Relaxed structures from a DFT study of these cases:
- atomic H on the Al-terminated θ-CuAl2(001) surface; 1.4 H atoms/nm²
- subsurface interstitial H under the Al-terminated θ-CuAl2(001) surface; 1.4 H atoms/nm²
- inward diffusion of H at the Al-terminated θ-CuAl2(001) surface; 1.4 H atoms/nm²
- outward diffusion of H at the Al-terminated θ-CuAl2(001) surface; 1.4 H atoms/nm²
- the transition state for diffusion of H into the Al-terminated θ-CuAl2(001) surface; 1.4 H atoms/nm²

They can include metastable forms, forms that only their symmetry keeps from distorting, and reference structures, such as a clean host or a free molecule. Many lattices were held, and may come from another functional. Learned potentials proposed many of the starting structures, and made any amorphous part.

A slab (48 Al, 20 Cu and 1 H atoms), relaxed in rev-vdW-DF2 with the first 24 atoms held:
69
Lattice="8.5418 0 0 0 8.5418 0 0 0 25.7" pbc="T T F"
Al 2.135 0.783 5.5
Al 5.054 2.135 5.5
Al 7.758 2.135 5.5
Al 2.135 3.488 5.5
Al 6.406 5.054 5.5
Al 0.783 6.406 5.5
Al 3.488 6.406 5.5
Al 6.406 7.758 5.5
Cu 0 0 6.717
Cu 4.271 0 6.717
Cu 0 4.271 6.717
Cu 4.271 4.271 6.717
Al 6.406 0.783 7.934
Al 0.783 2.135 7.934
Al 3.488 2.135 7.934
Al 6.406 3.488 7.934
Al 2.135 5.054 7.934
Al 5.054 6.406 7.934
Al 7.758 6.406 7.934
Al 2.135 7.758 7.934
Cu 0 0 9.15
Cu 4.271 0 9.15
Cu 0 4.271 9.15
Cu 4.271 4.271 9.15
Al 2.135 0.781 10.353
Al 5.047 2.139 10.361
Al 7.765 2.139 10.361
Al 2.135 3.499 10.375
Al 6.406 5.05 10.359
Al 0.774 6.407 10.365
Al 3.496 6.407 10.364
Al 6.406 7.763 10.366
Cu 0.001 0.004 11.55
Cu 4.268 0.003 11.549
Cu 4.271 4.275 11.573
Cu 8.54 4.275 11.574
Al 2.134 7.765 12.739
Al 6.405 0.78 12.751
Al 0.772 2.141 12.755
Al 3.497 2.141 12.754
Al 6.405 3.508 12.77
Al 2.134 5.043 12.774
Al 5.051 6.414 12.753
Al 7.76 6.414 12.754
Cu 0.002 0.006 13.968
Cu 4.266 0.005 13.967
Cu 4.279 4.287 14.012
Cu 8.532 4.287 14.013
Al 2.135 0.809 15.133
Al 5.064 2.153 15.136
Al 7.745 2.153 15.138
Al 2.135 3.509 15.187
Al 0.779 6.427 15.156
Al 3.487 6.426 15.155
Al 6.405 7.759 15.162
Al 6.405 5.019 15.264
Cu 4.281 0.03 16.448
Cu 8.53 0.031 16.45
Cu 4.284 4.284 16.505
Cu 8.526 4.284 16.507
Al 6.404 1.036 17.374
Al 2.134 5.155 17.449
Al 0.817 2.146 17.453
Al 3.459 2.146 17.455
Al 5.088 6.459 17.454
Al 7.722 6.46 17.454
Al 2.135 7.793 17.459
Al 6.404 3.697 17.858
H 6.405 4.179 19.399

A slab (48 Al, 20 Cu and 1 H atoms), relaxed in rev-vdW-DF2 with the first 24 atoms held:
69
Lattice="8.5418 0 0 0 8.5418 0 0 0 25.7" pbc="T T F"
Al 2.135 0.783 5.5
Al 5.054 2.135 5.5
Al 7.758 2.135 5.5
Al 2.135 3.488 5.5
Al 6.406 5.054 5.5
Al 0.783 6.406 5.5
Al 3.488 6.406 5.5
Al 6.406 7.758 5.5
Cu 0 0 6.717
Cu 4.271 0 6.717
Cu 0 4.271 6.717
Cu 4.271 4.271 6.717
Al 6.406 0.783 7.934
Al 0.783 2.135 7.934
Al 3.488 2.135 7.934
Al 6.406 3.488 7.934
Al 2.135 5.054 7.934
Al 5.054 6.406 7.934
Al 7.758 6.406 7.934
Al 2.135 7.758 7.934
Cu 0 0 9.15
Cu 4.271 0 9.15
Cu 0 4.271 9.15
Cu 4.271 4.271 9.15
Al 2.135 0.78 10.36
Al 5.046 2.137 10.368
Al 7.772 2.137 10.373
Al 2.135 3.495 10.363
Al 6.407 5.048 10.355
Al 0.773 6.407 10.368
Al 3.498 6.408 10.366
Al 6.407 7.766 10.357
Cu 0 0.003 11.569
Cu 4.272 0.006 11.565
Cu 4.273 4.271 11.566
Cu 8.541 4.273 11.57
Al 6.409 0.785 12.743
Al 3.484 2.14 12.748
Al 6.409 3.495 12.748
Al 2.136 5.045 12.741
Al 5.068 6.41 12.735
Al 7.749 6.41 12.744
Al 2.136 7.771 12.739
Al 0.782 2.14 12.754
Cu 4.281 0.007 13.986
Cu 8.536 0.007 13.996
Cu 4.28 4.275 13.99
Cu 8.537 4.276 13.999
Al 5.059 2.144 15.148
Al 0.813 6.414 15.096
Al 3.461 6.413 15.083
Al 2.141 0.797 15.154
Al 7.764 2.143 15.162
Al 2.14 3.488 15.163
Al 6.406 5.069 15.171
Al 6.408 7.757 15.17
Cu 4.281 0.012 16.472
Cu 8.539 0.01 16.489
Cu 0 4.274 16.495
Cu 4.276 4.275 16.48
Al 6.407 0.862 17.424
Al 0.853 2.138 17.445
Al 6.405 3.429 17.429
Al 2.139 5.117 17.431
Al 4.941 6.416 17.391
Al 7.82 6.413 17.371
Al 2.143 7.745 17.44
Al 3.471 2.14 17.453
H 6.385 6.416 18.413

A slab (48 Al, 20 Cu and 1 H atoms), relaxed in rev-vdW-DF2 with the first 24 atoms held:
69
Lattice="8.5418 0 0 0 8.5418 0 0 0 25.7" pbc="T T F"
Al 2.135 0.783 5.5
Al 5.054 2.135 5.5
Al 7.758 2.135 5.5
Al 2.135 3.488 5.5
Al 6.406 5.054 5.5
Al 0.783 6.406 5.5
Al 3.488 6.406 5.5
Al 6.406 7.758 5.5
Cu 0 0 6.717
Cu 4.271 0 6.717
Cu 0 4.271 6.717
Cu 4.271 4.271 6.717
Al 6.406 0.783 7.934
Al 0.783 2.135 7.934
Al 3.488 2.135 7.934
Al 6.406 3.488 7.934
Al 2.135 5.054 7.934
Al 5.054 6.406 7.934
Al 7.758 6.406 7.934
Al 2.135 7.758 7.934
Cu 0 0 9.15
Cu 4.271 0 9.15
Cu 0 4.271 9.15
Cu 4.271 4.271 9.15
Al 2.139 0.777 10.354
Al 5.044 2.14 10.377
Al 7.761 2.138 10.355
Al 2.139 3.494 10.374
Al 6.398 5.04 10.375
Al 0.775 6.4 10.356
Al 3.497 6.395 10.367
Al 6.403 7.759 10.353
Cu 0 0 11.538
Cu 4.266 4.264 11.588
Cu 8.539 4.267 11.568
Cu 4.27 8.535 11.562
Al 6.4 0.783 12.725
Al 0.795 2.135 12.723
Al 7.752 6.396 12.728
Al 2.137 7.73 12.716
Al 3.5 2.134 12.781
Al 6.388 3.498 12.777
Al 2.143 5.017 12.789
Al 5.043 6.379 12.778
Cu 0.007 8.534 13.924
Cu 8.527 4.244 13.997
Cu 4.263 8.509 13.978
Cu 4.269 4.252 14.074
Al 2.133 0.771 15.122
Al 7.725 2.088 15.099
Al 0.763 6.386 15.097
Al 6.42 7.727 15.085
Al 5.027 2.088 15.197
Al 2.133 3.474 15.213
Al 6.39 5.02 15.234
Al 3.477 6.383 15.199
Cu 0.012 8.503 16.371
Cu 8.491 4.216 16.476
Cu 4.259 8.49 16.465
Cu 4.263 4.232 16.665
Al 3.346 2.03 17.449
Al 6.451 3.16 17.392
Al 1.996 5.144 17.438
Al 5.255 6.497 17.446
Al 2.11 7.754 17.447
Al 6.446 0.563 17.508
Al 0.729 2.068 17.45
Al 7.859 6.413 17.478
H 4.383 5.102 18.106

A slab (48 Al, 20 Cu and 1 H atoms), relaxed in rev-vdW-DF2 with the first 24 atoms held:
69
Lattice="8.5418 0 0 0 8.5418 0 0 0 25.7" pbc="T T F"
Al 2.135 0.783 5.5
Al 5.054 2.135 5.5
Al 7.758 2.135 5.5
Al 2.135 3.488 5.5
Al 6.406 5.054 5.5
Al 0.783 6.406 5.5
Al 3.488 6.406 5.5
Al 6.406 7.758 5.5
Cu 0 0 6.717
Cu 4.271 0 6.717
Cu 0 4.271 6.717
Cu 4.271 4.271 6.717
Al 6.406 0.783 7.934
Al 0.783 2.135 7.934
Al 3.488 2.135 7.934
Al 6.406 3.488 7.934
Al 2.135 5.054 7.934
Al 5.054 6.406 7.934
Al 7.758 6.406 7.934
Al 2.135 7.758 7.934
Cu 0 0 9.15
Cu 4.271 0 9.15
Cu 0 4.271 9.15
Cu 4.271 4.271 9.15
Al 2.144 0.773 10.362
Al 5.055 2.136 10.368
Al 7.773 2.134 10.368
Al 2.146 3.493 10.36
Al 6.409 5.038 10.364
Al 0.785 6.405 10.356
Al 3.507 6.403 10.376
Al 6.41 7.756 10.358
Cu 4.285 0.004 11.565
Cu 0.018 4.268 11.566
Cu 4.279 4.26 11.571
Cu 0.011 8.532 11.563
Al 6.421 0.784 12.741
Al 0.808 2.118 12.748
Al 6.422 3.493 12.749
Al 2.166 5.041 12.749
Al 5.058 6.393 12.746
Al 2.157 7.746 12.74
Al 3.514 2.128 12.773
Al 7.763 6.399 12.764
Cu 0.032 4.255 13.984
Cu 4.3 4.258 14.018
Cu 0.022 8.523 13.981
Cu 4.281 8.528 13.998
Al 7.774 2.107 15.145
Al 0.856 6.356 15.123
Al 6.408 7.731 15.102
Al 2.167 0.725 15.158
Al 5.073 2.125 15.177
Al 2.18 3.425 15.165
Al 6.452 5.031 15.152
Al 3.545 6.399 15.203
H 8.105 6.964 16.369
Cu 0.065 4.17 16.458
Cu 4.284 4.268 16.534
Cu 0.036 8.527 16.499
Cu 4.367 8.484 16.518
Al 6.452 0.875 17.445
Al 2.16 5.145 17.412
Al 5.369 6.365 17.411
Al 0.881 2.059 17.456
Al 3.508 2.083 17.481
Al 6.441 3.486 17.478
Al 2.223 7.819 17.538
Al 8.077 6.122 17.952

A slab (48 Al, 20 Cu and 1 H atoms), relaxed in rev-vdW-DF2 with the first 24 atoms held:
69
Lattice="8.5418 0 0 0 8.5418 0 0 0 25.7" pbc="T T F"
Al 2.135 0.783 5.5
Al 5.054 2.135 5.5
Al 7.758 2.135 5.5
Al 2.135 3.488 5.5
Al 6.406 5.054 5.5
Al 0.783 6.406 5.5
Al 3.488 6.406 5.5
Al 6.406 7.758 5.5
Cu 0 0 6.717
Cu 4.271 0 6.717
Cu 0 4.271 6.717
Cu 4.271 4.271 6.717
Al 6.406 0.783 7.934
Al 0.783 2.135 7.934
Al 3.488 2.135 7.934
Al 6.406 3.488 7.934
Al 2.135 5.054 7.934
Al 5.054 6.406 7.934
Al 7.758 6.406 7.934
Al 2.135 7.758 7.934
Cu 0 0 9.15
Cu 4.271 0 9.15
Cu 0 4.271 9.15
Cu 4.271 4.271 9.15
Al 5.021 2.135 10.325
Al 7.792 2.135 10.325
Al 2.136 0.764 10.382
Al 2.136 3.506 10.381
Al 6.406 5.034 10.365
Al 0.768 6.406 10.384
Al 3.501 6.406 10.385
Al 6.406 7.778 10.364
Cu 0 0.007 11.587
Cu 4.271 0.007 11.586
Cu 0 4.262 11.587
Cu 4.27 4.263 11.586
H 6.406 2.135 12.354
Al 0.785 2.134 12.795
Al 3.489 2.135 12.795
Al 2.135 5.05 12.786
Al 5.034 6.405 12.796
Al 7.78 6.405 12.796
Al 2.135 7.762 12.786
Al 6.406 0.535 12.858
Al 6.406 3.736 12.857
Cu 0.006 0.005 14.045
Cu 4.265 0.005 14.045
Cu 0.006 4.263 14.045
Cu 4.265 4.263 14.045
Al 2.135 0.78 15.221
Al 2.135 3.489 15.222
Al 0.781 6.405 15.228
Al 3.487 6.405 15.224
Al 5.056 2.134 15.254
Al 7.758 2.135 15.253
Al 6.407 5.052 15.281
Al 6.406 7.758 15.281
Cu -0.001 0.001 16.558
Cu 4.27 0.001 16.557
Cu 0 4.268 16.559
Cu 4.27 4.267 16.557
Al 6.405 0.819 17.549
Al 0.816 2.135 17.527
Al 3.448 2.134 17.523
Al 2.136 5.09 17.513
Al 5.08 6.405 17.531
Al 7.728 6.405 17.534
Al 2.135 7.719 17.513
Al 6.406 3.451 17.55

A slab (48 Al, 20 Cu and 1 H atoms), relaxed in rev-vdW-DF2 with the first 24 atoms held:
69
Lattice="8.5418 0 0 0 8.5418 0 0 0 25.7" pbc="T T F"
Al 2.135 0.783 5.5
Al 5.054 2.135 5.5
Al 7.758 2.135 5.5
Al 2.135 3.488 5.5
Al 6.406 5.054 5.5
Al 0.783 6.406 5.5
Al 3.488 6.406 5.5
Al 6.406 7.758 5.5
Cu 0 0 6.717
Cu 4.271 0 6.717
Cu 0 4.271 6.717
Cu 4.271 4.271 6.717
Al 6.406 0.783 7.934
Al 0.783 2.135 7.934
Al 3.488 2.135 7.934
Al 6.406 3.488 7.934
Al 2.135 5.054 7.934
Al 5.054 6.406 7.934
Al 7.758 6.406 7.934
Al 2.135 7.758 7.934
Cu 0 0 9.15
Cu 4.271 0 9.15
Cu 0 4.271 9.15
Cu 4.271 4.271 9.15
Al 2.126 0.768 10.334
Al 5.08 2.143 10.346
Al 7.778 2.145 10.377
Al 2.13 3.505 10.364
Al 6.404 5.055 10.364
Al 0.778 6.411 10.375
Al 3.496 6.4 10.372
Al 6.413 7.774 10.367
Cu 8.541 0.011 11.569
Cu 0 4.29 11.577
Cu 4.272 4.265 11.581
Cu 4.284 8.533 11.561
Al 3.42 2.087 12.585
Al 6.402 0.816 12.761
Al 0.766 2.163 12.772
Al 6.432 3.536 12.768
Al 2.138 5.06 12.773
Al 5.065 6.408 12.75
Al 7.772 6.421 12.77
Al 2.137 7.77 12.755
Cu 8.541 0.021 13.987
Cu 0.016 4.308 14.029
Cu 4.298 4.328 14.042
Cu 4.279 8.529 13.99
H 3.837 2.737 14.236
Al 2.134 0.838 15.148
Al 7.83 2.167 15.193
Al 6.426 5.057 15.24
Al 0.798 6.437 15.191
Al 3.497 6.425 15.21
Al 6.423 7.757 15.157
Al 5.185 2.091 15.278
Al 2.095 3.568 15.275
Cu 0.036 0.02 16.467
Cu 4.288 0.047 16.476
Cu -0.001 4.312 16.571
Cu 4.302 4.305 16.594
Al 3.395 2.165 17.445
Al 6.461 0.719 17.53
Al 0.756 2.144 17.542
Al 6.436 3.381 17.51
Al 2.15 5.184 17.515
Al 5.114 6.475 17.49
Al 7.745 6.465 17.488
Al 2.166 7.81 17.478

A slab (48 Al, 20 Cu and 1 H atoms), relaxed in rev-vdW-DF2 with the first 24 atoms held:
69
Lattice="8.5418 0 0 0 8.5418 0 0 0 25.7" pbc="T T F"
Al 2.135 0.783 5.5
Al 5.054 2.135 5.5
Al 7.758 2.135 5.5
Al 2.135 3.488 5.5
Al 6.406 5.054 5.5
Al 0.783 6.406 5.5
Al 3.488 6.406 5.5
Al 6.406 7.758 5.5
Cu 0 0 6.717
Cu 4.271 0 6.717
Cu 0 4.271 6.717
Cu 4.271 4.271 6.717
Al 6.406 0.783 7.934
Al 0.783 2.135 7.934
Al 3.488 2.135 7.934
Al 6.406 3.488 7.934
Al 2.135 5.054 7.934
Al 5.054 6.406 7.934
Al 7.758 6.406 7.934
Al 2.135 7.758 7.934
Cu 0 0 9.15
Cu 4.271 0 9.15
Cu 0 4.271 9.15
Cu 4.271 4.271 9.15
Al 3.492 6.393 10.335
Al 2.12 0.775 10.375
Al 7.768 2.147 10.368
Al 5.057 2.158 10.36
Al 2.134 3.486 10.37
Al 6.411 5.031 10.366
Al 0.778 6.414 10.368
Al 6.411 7.759 10.363
Cu 4.293 0.057 11.547
Cu 8.51 0.024 11.566
Cu 0.01 4.271 11.576
Cu 4.261 4.276 11.575
H 3.852 7.421 12.629
Al 6.41 0.795 12.774
Al 0.769 2.137 12.775
Al 3.481 2.145 12.768
Al 6.415 3.474 12.769
Al 2.137 5.059 12.778
Al 5.246 6.238 12.803
Al 7.854 6.406 12.773
Al 1.986 7.772 12.781
Cu 8.5 0.008 14.03
Cu 4.26 4.246 14.021
Cu 0.001 4.256 14.024
Cu 4.269 8.524 14.006
Al 2.123 0.756 15.18
Al 5.047 2.115 15.189
Al 7.747 2.126 15.202
Al 2.129 3.46 15.198
Al 6.401 5.004 15.224
Al 0.775 6.391 15.212
Al 3.477 6.362 15.207
Al 6.392 7.713 15.184
Cu 4.257 4.236 16.528
Cu 8.537 4.239 16.532
Cu 4.26 8.502 16.487
Cu 8.526 8.515 16.514
Al 6.382 0.776 17.472
Al 0.83 2.098 17.476
Al 3.458 2.088 17.478
Al 6.392 3.405 17.495
Al 2.129 5.092 17.481
Al 5.076 6.377 17.485
Al 7.701 6.378 17.486
Al 2.125 7.72 17.488

A slab (48 Al, 20 Cu and 1 H atoms), relaxed in rev-vdW-DF2 with the first 24 atoms held:
69
Lattice="8.5418 0 0 0 8.5418 0 0 0 25.7" pbc="T T F"
Al 2.135 0.783 5.5
Al 5.054 2.135 5.5
Al 7.758 2.135 5.5
Al 2.135 3.488 5.5
Al 6.406 5.054 5.5
Al 0.783 6.406 5.5
Al 3.488 6.406 5.5
Al 6.406 7.758 5.5
Cu 0 0 6.717
Cu 4.271 0 6.717
Cu 0 4.271 6.717
Cu 4.271 4.271 6.717
Al 6.406 0.783 7.934
Al 0.783 2.135 7.934
Al 3.488 2.135 7.934
Al 6.406 3.488 7.934
Al 2.135 5.054 7.934
Al 5.054 6.406 7.934
Al 7.758 6.406 7.934
Al 2.135 7.758 7.934
Cu 0 0 9.15
Cu 4.271 0 9.15
Cu 0 4.271 9.15
Cu 4.271 4.271 9.15
Al 2.135 0.779 10.367
Al 5.046 2.135 10.367
Al 7.766 2.136 10.369
Al 2.135 3.492 10.367
Al 6.408 5.046 10.375
Al 0.767 6.406 10.364
Al 3.501 6.406 10.359
Al 6.407 7.766 10.374
Cu 4.275 0.004 11.565
Cu 8.539 0.005 11.569
Cu 4.275 4.266 11.566
Cu 8.539 4.265 11.57
Al 2.136 5.066 12.704
Al 5.056 6.405 12.744
Al 2.135 7.745 12.703
Al 6.408 0.78 12.761
Al 0.785 2.134 12.757
Al 3.484 2.135 12.752
Al 6.409 3.49 12.761
Al 7.762 6.406 12.753
Cu 4.281 0.002 13.99
Cu 8.537 0.004 14.002
Cu 4.281 4.266 13.991
Cu 8.537 4.264 14.002
Al 2.141 0.604 15.115
Al 2.141 3.664 15.116
Al 5.066 2.134 15.172
Al 7.752 2.134 15.194
Al 6.41 5.052 15.176
Al 0.776 6.405 15.172
Al 3.495 6.405 15.164
Al 6.41 7.756 15.174
H 2.15 2.134 16.022
Cu 0.007 0.01 16.511
Cu 4.267 0.001 16.491
Cu 0.008 4.256 16.512
Cu 4.267 4.266 16.493
Al 6.401 0.811 17.464
Al 0.819 2.133 17.544
Al 6.402 3.452 17.463
Al 2.139 5.09 17.48
Al 5.092 6.405 17.456
Al 7.718 6.404 17.459
Al 2.139 7.72 17.48
Al 3.577 2.133 17.578

A slab (48 Al, 20 Cu and 1 H atoms), relaxed in rev-vdW-DF2 with the first 24 atoms held:
69
Lattice="8.5418 0 0 0 8.5418 0 0 0 25.7" pbc="T T F"
Al 2.135 0.783 5.5
Al 5.054 2.135 5.5
Al 7.758 2.135 5.5
Al 2.135 3.488 5.5
Al 6.406 5.054 5.5
Al 0.783 6.406 5.5
Al 3.488 6.406 5.5
Al 6.406 7.758 5.5
Cu 0 0 6.717
Cu 4.271 0 6.717
Cu 0 4.271 6.717
Cu 4.271 4.271 6.717
Al 6.406 0.783 7.934
Al 0.783 2.135 7.934
Al 3.488 2.135 7.934
Al 6.406 3.488 7.934
Al 2.135 5.054 7.934
Al 5.054 6.406 7.934
Al 7.758 6.406 7.934
Al 2.135 7.758 7.934
Cu 0 0 9.15
Cu 4.271 0 9.15
Cu 0 4.271 9.15
Cu 4.271 4.271 9.15
Al 2.131 0.774 10.376
Al 5.056 2.133 10.353
Al 7.777 2.128 10.378
Al 2.132 3.491 10.356
Al 6.413 5.044 10.359
Al 0.776 6.41 10.375
Al 3.494 6.408 10.355
Al 6.418 7.767 10.366
Cu 4.27 4.27 11.539
Cu 4.278 -0.001 11.559
Cu 0.005 4.269 11.569
Cu 0.007 8.538 11.587
Al 3.482 2.13 12.719
Al 6.418 3.485 12.729
Al 2.137 5.067 12.723
Al 5.085 6.409 12.714
Al 6.432 0.776 12.771
Al 0.769 2.119 12.78
Al 7.798 6.414 12.79
Al 2.136 7.772 12.779
Cu 4.275 4.278 13.924
Cu 0.027 4.263 14.002
Cu 4.3 8.537 13.971
Cu 0.015 0 14.072
Al 5.092 2.149 15.08
Al 2.179 3.46 15.107
Al 6.422 5.031 15.1
Al 3.493 6.406 15.115
Al 2.179 0.763 15.193
Al 7.797 2.123 15.24
Al 0.79 6.409 15.228
Al 6.421 7.745 15.186
Cu 4.31 4.279 16.372
Cu 0.052 4.237 16.487
Cu 4.325 8.534 16.453
Cu 0.041 8.537 16.657
Al 6.322 0.973 17.443
Al 1.097 2.186 17.401
Al 7.629 6.281 17.439
Al 2.246 7.636 17.45
Al 3.697 2.171 17.499
Al 6.401 3.576 17.478
Al 2.207 5.014 17.451
Al 5.02 6.38 17.458
H 7.687 8.539 18.082

A slab (48 Al, 20 Cu and 1 H atoms), relaxed in rev-vdW-DF2 with the first 24 atoms held:
69
Lattice="8.5418 0 0 0 8.5418 0 0 0 25.7" pbc="T T F"
Al 2.135 0.783 5.5
Al 5.054 2.135 5.5
Al 7.758 2.135 5.5
Al 2.135 3.488 5.5
Al 6.406 5.054 5.5
Al 0.783 6.406 5.5
Al 3.488 6.406 5.5
Al 6.406 7.758 5.5
Cu 0 0 6.717
Cu 4.271 0 6.717
Cu 0 4.271 6.717
Cu 4.271 4.271 6.717
Al 6.406 0.783 7.934
Al 0.783 2.135 7.934
Al 3.488 2.135 7.934
Al 6.406 3.488 7.934
Al 2.135 5.054 7.934
Al 5.054 6.406 7.934
Al 7.758 6.406 7.934
Al 2.135 7.758 7.934
Cu 0 0 9.15
Cu 4.271 0 9.15
Cu 0 4.271 9.15
Cu 4.271 4.271 9.15
Al 6.406 5.042 10.343
Al 0.778 6.406 10.33
Al 3.492 6.406 10.33
Al 6.405 7.771 10.342
Al 2.135 0.773 10.386
Al 5.038 2.135 10.383
Al 7.773 2.135 10.383
Al 2.135 3.497 10.387
Cu 4.279 0.006 11.587
Cu 8.532 0.006 11.586
Cu 4.278 4.264 11.586
Cu 8.532 4.263 11.586
Al 6.405 0.779 12.814
Al 0.773 2.134 12.799
Al 3.496 2.134 12.798
Al 6.404 3.489 12.814
Al 2.134 5.029 12.801
Al 4.757 6.405 12.78
Al 8.047 6.405 12.779
Al 2.134 7.783 12.799
H 6.403 6.404 12.96
Cu 4.277 0 14.053
Cu 4.276 4.268 14.053
Cu 8.531 4.269 14.052
Cu 8.531 8.541 14.052
Al 2.133 0.777 15.23
Al 5.05 2.134 15.235
Al 7.763 2.134 15.233
Al 2.133 3.488 15.23
Al 6.403 5.035 15.285
Al 0.766 6.405 15.269
Al 3.498 6.405 15.27
Al 6.403 7.775 15.286
Cu -0.001 0.001 16.568
Cu 4.267 0.004 16.571
Cu 0 4.266 16.569
Cu 4.267 4.264 16.571
Al 6.405 0.82 17.542
Al 0.816 2.134 17.528
Al 3.437 2.133 17.525
Al 6.406 3.448 17.542
Al 2.134 5.086 17.534
Al 2.134 7.724 17.535
Al 5.086 6.405 17.557
Al 7.72 6.405 17.557

A slab (48 Al, 20 Cu and 1 H atoms), relaxed in rev-vdW-DF2 with the first 24 atoms held:
69
Lattice="8.5418 0 0 0 8.5418 0 0 0 25.7" pbc="T T F"
Al 2.135 0.783 5.5
Al 5.054 2.135 5.5
Al 7.758 2.135 5.5
Al 2.135 3.488 5.5
Al 6.406 5.054 5.5
Al 0.783 6.406 5.5
Al 3.488 6.406 5.5
Al 6.406 7.758 5.5
Cu 0 0 6.717
Cu 4.271 0 6.717
Cu 0 4.271 6.717
Cu 4.271 4.271 6.717
Al 6.406 0.783 7.934
Al 0.783 2.135 7.934
Al 3.488 2.135 7.934
Al 6.406 3.488 7.934
Al 2.135 5.054 7.934
Al 5.054 6.406 7.934
Al 7.758 6.406 7.934
Al 2.135 7.758 7.934
Cu 0 0 9.15
Cu 4.271 0 9.15
Cu 0 4.271 9.15
Cu 4.271 4.271 9.15
Al 2.135 0.776 10.375
Al 5.039 2.135 10.361
Al 7.773 2.135 10.362
Al 2.135 3.494 10.373
Al 6.406 5.05 10.366
Al 0.774 6.407 10.369
Al 3.493 6.407 10.368
Al 6.407 7.764 10.367
Cu 0.003 4.275 11.568
Cu 4.267 4.275 11.566
Cu 0.004 8.537 11.569
Cu 4.267 8.536 11.567
Al 6.407 0.793 12.705
Al 3.487 2.134 12.748
Al 6.406 3.474 12.701
Al 0.782 2.135 12.752
Al 2.134 5.051 12.759
Al 5.059 6.406 12.751
Al 7.757 6.407 12.755
Al 2.135 7.763 12.763
Cu 0.006 4.276 13.997
Cu 4.263 4.275 13.992
Cu 0.006 8.536 14
Cu 4.264 8.536 13.996
Al 6.405 4.881 15.109
Al 6.405 7.94 15.123
Al 2.135 0.783 15.177
Al 5.049 2.136 15.166
Al 7.766 2.136 15.171
Al 2.135 3.486 15.171
Al 0.794 6.406 15.186
Al 3.476 6.406 15.177
H 6.407 6.407 16.02
Cu 4.274 4.277 16.491
Cu 8.536 4.282 16.501
Cu 4.275 8.536 16.501
Cu 8.538 8.535 16.509
Al 6.405 0.836 17.478
Al 0.825 2.141 17.457
Al 3.452 2.138 17.456
Al 6.403 3.463 17.479
Al 2.137 5.078 17.465
Al 7.756 6.41 17.549
Al 2.138 7.722 17.467
Al 4.998 6.403 17.567

A slab (48 Al, 20 Cu and 1 H atoms), relaxed in rev-vdW-DF2 with the first 24 atoms held:
69
Lattice="8.5418 0 0 0 8.5418 0 0 0 25.7" pbc="T T F"
Al 2.135 0.783 5.5
Al 5.054 2.135 5.5
Al 7.758 2.135 5.5
Al 2.135 3.488 5.5
Al 6.406 5.054 5.5
Al 0.783 6.406 5.5
Al 3.488 6.406 5.5
Al 6.406 7.758 5.5
Cu 0 0 6.717
Cu 4.271 0 6.717
Cu 0 4.271 6.717
Cu 4.271 4.271 6.717
Al 6.406 0.783 7.934
Al 0.783 2.135 7.934
Al 3.488 2.135 7.934
Al 6.406 3.488 7.934
Al 2.135 5.054 7.934
Al 5.054 6.406 7.934
Al 7.758 6.406 7.934
Al 2.135 7.758 7.934
Cu 0 0 9.15
Cu 4.271 0 9.15
Cu 0 4.271 9.15
Cu 4.271 4.271 9.15
Al 6.407 5.019 10.322
Al 6.406 7.795 10.324
Al 2.136 0.77 10.385
Al 5.036 2.136 10.381
Al 7.778 2.136 10.381
Al 2.136 3.501 10.386
Al 0.762 6.407 10.368
Al 3.508 6.407 10.368
Cu 4.278 0 11.585
Cu 8.534 0 11.586
Cu 4.279 4.274 11.586
Cu 8.534 4.273 11.586
H 6.407 6.411 12.303
Al 6.406 0.785 12.787
Al 0.779 2.137 12.784
Al 3.491 2.138 12.783
Al 6.406 3.489 12.79
Al 2.135 5.036 12.794
Al 2.135 7.779 12.795
Al 4.822 6.409 12.864
Al 7.991 6.409 12.865
Cu 4.276 0.01 14.042
Cu 8.535 0.01 14.042
Cu 4.277 4.268 14.043
Cu 8.534 4.267 14.043
Al 2.134 0.79 15.222
Al 5.05 2.14 15.218
Al 7.758 2.139 15.218
Al 2.135 3.496 15.225
Al 6.405 5.062 15.248
Al 6.404 7.764 15.247
Al 0.782 6.411 15.278
Al 3.483 6.411 15.276
Cu 4.271 0.007 16.552
Cu 8.538 0.007 16.552
Cu 4.272 4.277 16.553
Cu 8.538 4.278 16.553
Al 6.404 0.825 17.521
Al 0.817 2.143 17.51
Al 3.445 2.142 17.508
Al 6.406 3.457 17.52
Al 2.135 5.09 17.529
Al 5.087 6.414 17.544
Al 7.719 6.414 17.544
Al 2.134 7.739 17.529
